Relaxed structures: P-43m Cu3TaTe4(100) on Fd-3m Ge(110)

2 cells of Cu3TaTe4(100) on 3 of Ge(110), with [010] along [001]; the film is strained by +1.6% and −4.2% in the plane and +1.0% along its normal. The learned potential PET-MAD placed the film on the substrate, for up to three pairs of terminations. DFT then relaxed up to 6 Å on each side of the interface, with the rest of the substrate held and the rest of the film rigid, and the same atoms of each slab alone.

The interface (24 Cu, 66 Ge, 6 H, 8 Ta and 32 Te atoms), relaxed in r2SCAN+rVV10:
136
Lattice="0 5.658 0 -12.0024 0 0 0 0 60.48" pbc="T T F"
H -11.991 1.942 7.208
H -7.991 1.942 7.208
H -3.99 1.942 7.208
H -10.001 5.136 7.205
H -6 5.136 7.205
H -1.999 5.136 7.205
Ge -11.999 2.852 8.45
Ge -7.998 2.852 8.45
Ge -3.997 2.852 8.45
Ge -9.998 4.229 8.45
Ge -5.997 4.229 8.45
Ge -1.997 4.229 8.45
Ge -9.998 0.001 10.422
Ge -5.998 0.001 10.422
Ge -1.997 0.001 10.422
Ge -11.998 1.418 10.421
Ge -7.998 1.418 10.421
Ge -3.997 1.418 10.421
Ge -12.001 2.829 12.424
Ge -8 2.829 12.424
Ge -3.999 2.829 12.424
Ge -9.999 4.246 12.424
Ge -5.999 4.246 12.424
Ge -1.998 4.246 12.424
Ge -10.002 0 14.425
Ge -6.001 0 14.425
Ge -2 0 14.425
Ge -8.002 1.415 14.425
Ge -4.001 1.415 14.425
Ge 0 1.415 14.425
Ge -8.002 2.829 16.425
Ge -4.001 2.829 16.425
Ge 0 2.829 16.425
Ge -10.002 4.244 16.425
Ge -6.001 4.244 16.425
Ge -2 4.244 16.425
Ge -10.002 0 18.425
Ge -6.001 0 18.425
Ge -2 0 18.425
Ge -8.002 1.415 18.425
Ge -4.001 1.415 18.425
Ge 0 1.415 18.425
Ge -8.002 2.829 20.426
Ge -4.001 2.829 20.426
Ge 0 2.829 20.426
Ge -10.002 4.244 20.426
Ge -6.001 4.244 20.426
Ge -2 4.244 20.426
Ge -10.002 0 22.426
Ge -6.001 0 22.426
Ge -2 0 22.426
Ge -8.002 1.415 22.426
Ge -4.001 1.415 22.426
Ge 0 1.415 22.426
Ge -8 2.836 24.395
Ge -3.993 2.84 24.423
Ge -10.002 4.235 24.425
Ge -5.996 4.24 24.397
Ge -11.999 2.814 24.463
Ge -1.996 4.261 24.464
Ge -7.979 1.465 26.398
Ge -6.012 5.618 26.395
Ge -2.026 0.044 26.484
Ge -11.964 1.376 26.484
Ge -4.057 1.444 26.463
Ge -9.93 5.636 26.462
Ge -4.16 3.29 28.085
Ge -9.822 3.788 28.079
Ge -11.995 2.773 28.543
Ge -1.982 4.298 28.54
Ge -7.77 2.554 28.607
Ge -6.213 4.526 28.601
Cu -6.981 0.711 29.981
Te -11.44 2.136 31.301
Te -2.506 4.93 31.301
Te -5.371 2.158 31.362
Te -8.576 4.914 31.371
Cu -0.971 3.534 32.826
Ta -6.972 0.708 32.912
Cu -3.966 0.703 32.941
Ta -0.97 0.704 32.896
Cu -6.97 3.536 32.851
Cu -9.979 0.711 32.95
Te -8.524 2.216 34.445
Te -2.511 2.216 34.432
Te -11.435 4.85 34.435
Te -5.418 4.859 34.442
Cu -6.973 0.705 35.864
Cu -0.972 0.705 35.864
Te -11.412 2.183 37.298
Te -5.41 2.183 37.298
Te -8.531 4.884 37.299
Te -2.53 4.884 37.299
Cu -9.972 0.705 38.849
Ta -6.97 0.703 38.849
Cu -3.971 0.705 38.849
Ta -0.969 0.703 38.849
Cu -6.974 3.531 38.85
Cu -0.973 3.531 38.85
Te -8.534 2.182 40.398
Te -2.533 2.182 40.398
Te -11.412 4.88 40.399
Te -5.41 4.88 40.399
Cu -6.973 0.705 41.831
Cu -0.972 0.705 41.831
Te -11.412 2.183 43.265
Te -5.41 2.183 43.265
Te -8.531 4.884 43.266
Te -2.53 4.884 43.266
Cu -9.972 0.705 44.816
Ta -6.97 0.703 44.816
Cu -3.971 0.705 44.816
Ta -0.969 0.703 44.816
Cu -6.974 3.531 44.818
Cu -0.973 3.531 44.818
Te -8.534 2.182 46.365
Te -2.533 2.182 46.365
Te -11.412 4.88 46.367
Te -5.41 4.88 46.367
Cu -6.973 0.705 47.798
Cu -0.972 0.705 47.798
Te -11.412 2.191 49.216
Te -5.409 2.186 49.226
Te -8.531 4.873 49.225
Te -2.526 4.87 49.217
Ta -0.966 0.701 50.739
Ta -6.966 0.697 50.797
Cu -3.992 0.654 50.775
Cu -9.938 0.754 50.774
Cu -6.975 3.524 50.798
Cu -0.97 3.528 50.78
Te -2.588 2.215 52.314
Te -11.348 4.842 52.313
Te -8.48 2.139 52.376
Te -5.45 4.906 52.366
Cu -0.971 0.695 53.38

The strained slab of P-43m Cu3TaTe4(100) alone (24 Cu, 8 Ta and 32 Te atoms), relaxed in r2SCAN+rVV10:
64
Lattice="0 5.658 0 -12.0024 0 0 0 0 38.4" pbc="T T F"
Cu -6.957 0.711 7.672
Te -11.445 2.151 8.66
Te -5.326 2.225 8.731
Te -8.585 4.852 8.731
Te -2.465 4.925 8.66
Ta -0.954 0.709 10.237
Cu -0.954 3.538 10.231
Ta -6.956 0.71 10.293
Cu -3.92 0.658 10.264
Cu -9.989 0.761 10.265
Cu -6.956 3.538 10.251
Te -8.514 2.202 11.816
Te -2.512 2.198 11.803
Te -11.399 4.879 11.803
Te -5.397 4.875 11.814
Cu -6.956 0.709 13.232
Cu -0.954 0.709 13.232
Te -11.394 2.187 14.667
Te -5.392 2.187 14.667
Te -8.513 4.887 14.667
Te -2.512 4.887 14.667
Cu -9.954 0.708 16.217
Ta -6.952 0.707 16.217
Cu -3.953 0.708 16.217
Ta -0.951 0.707 16.217
Cu -6.956 3.535 16.219
Cu -0.955 3.535 16.219
Te -8.516 2.185 17.766
Te -2.515 2.185 17.766
Te -11.394 4.884 17.768
Te -5.392 4.884 17.768
Cu -6.956 0.709 19.2
Cu -0.954 0.709 19.2
Te -11.394 2.187 20.634
Te -5.392 2.187 20.634
Te -8.513 4.887 20.634
Te -2.512 4.887 20.634
Cu -9.954 0.708 22.184
Ta -6.952 0.707 22.185
Cu -3.953 0.708 22.184
Ta -0.951 0.707 22.185
Cu -6.956 3.535 22.186
Cu -0.955 3.535 22.186
Te -8.516 2.185 23.733
Te -2.515 2.185 23.733
Te -11.394 4.884 23.735
Te -5.392 4.884 23.735
Cu -6.956 0.709 25.167
Cu -0.954 0.709 25.167
Te -11.394 2.195 26.584
Te -5.391 2.189 26.594
Te -8.514 4.877 26.594
Te -2.508 4.874 26.585
Cu -3.974 0.657 28.143
Ta -0.948 0.704 28.107
Cu -9.92 0.757 28.143
Cu -0.952 3.532 28.149
Ta -6.948 0.701 28.165
Cu -6.957 3.528 28.167
Te -8.462 2.142 29.744
Te -2.57 2.219 29.683
Te -11.33 4.845 29.682
Te -5.432 4.909 29.735
Cu -0.953 0.698 30.749
